Relaxed crystal structures

SrCuF4 (I4/mcm), relaxed in PBE:
{"group": "I4/mcm", "cell": {"a": 5.767, "c": 10.694}, "sites": [["Sr", "4a", 0, 0, 0.25], ["Cu", "4d", 0, 0.5, 0], ["F", "16l", 0.1683, 0.6683, 0.125]]}

KCuF3 (I4/mcm), relaxed in PBE:
{"group": "I4/mcm", "cell": {"a": 5.993, "c": 7.918}, "sites": [["K", "4a", 0, 0, 0.25], ["Cu", "4d", 0, 0.5, 0], ["F", "4b", 0, 0.5, 0.25], ["F", "8h", 0.2249, 0.7249, 0]]}

CuF3 (R-3c), relaxed in PBE:
{"group": "R-3c", "cell": {"a": 5.076, "c": 13.16}, "sites": [["Cu", "6b", 0, 0, 0], ["F", "18e", 0.6078, 0, 0.25]]}

CsCuF4 (P4/mmm), relaxed in PBE:
{"group": "P4/mmm", "cell": {"a": 3.94, "c": 6.472}, "sites": [["Cs", "1d", 0.5, 0.5, 0.5], ["Cu", "1a", 0, 0, 0], ["F", "2f", 0, 0.5, 0], ["F", "2g", 0, 0, 0.2851]]}

CuGaF6 (R32), relaxed in PBE:
{"group": "R32", "cell": {"a": 5.107, "c": 26.459}, "sites": [["Cu", "6c", 0, 0, 0.3754], ["Ga", "6c", 0, 0, 0.1249], ["F", "9d", 0.4171, 0, 0], ["F", "9e", 0.3937, 0, 0.5], ["F", "18f", 0.6132, 0.0028, 0.2501]]}

CuFeF6 (P2/c), relaxed in PBE:
{"group": "P2/c", "cell": {"a": 5.423, "b": 5.303, "c": 7.497, "beta": 90.5}, "sites": [["Cu", "2a", 0, 0, 0], ["Fe", "2b", 0.5, 0.5, 0], ["F", "2e", 0, 0.9222, 0.25], ["F", "2f", 0.5, 0.5857, 0.25], ["F", "4g", 0.7323, 0.7533, 0.9607], ["F", "4g", 0.7538, 0.2682, 0.039]]}

CuF3 (P6322), relaxed in PBE:
{"group": "P6_322", "cell": {"a": 4.789, "c": 4.515}, "sites": [["Cu", "2c", "1/3", "2/3", 0.25], ["F", "6g", 0.3496, 0, 0]]}

CuAlF6 (R32), relaxed in PBE:
{"group": "R32", "cell": {"a": 4.819, "c": 26.32}, "sites": [["Cu", "6c", 0, 0, 0.3761], ["Al", "6c", 0, 0, 0.2071], ["F", "9d", 0.3492, 0, 0], ["F", "9e", 0.3916, 0, 0.5], ["F", "18f", 0.6362, 0.0064, 0.0863]]}

CsCu2F6 (I41/amd), relaxed in PBE:
{"group": "I4_1/amd", "origin": 2, "cell": {"a": 7.409, "c": 10.24}, "sites": [["Cs", "4a", 0, 0.75, 0.125], ["Cu", "8d", 0, 0, 0.5], ["F", "8e", 0, 0.25, 0.1799], ["F", "16g", 0.3102, 0.5602, 0.875]]}
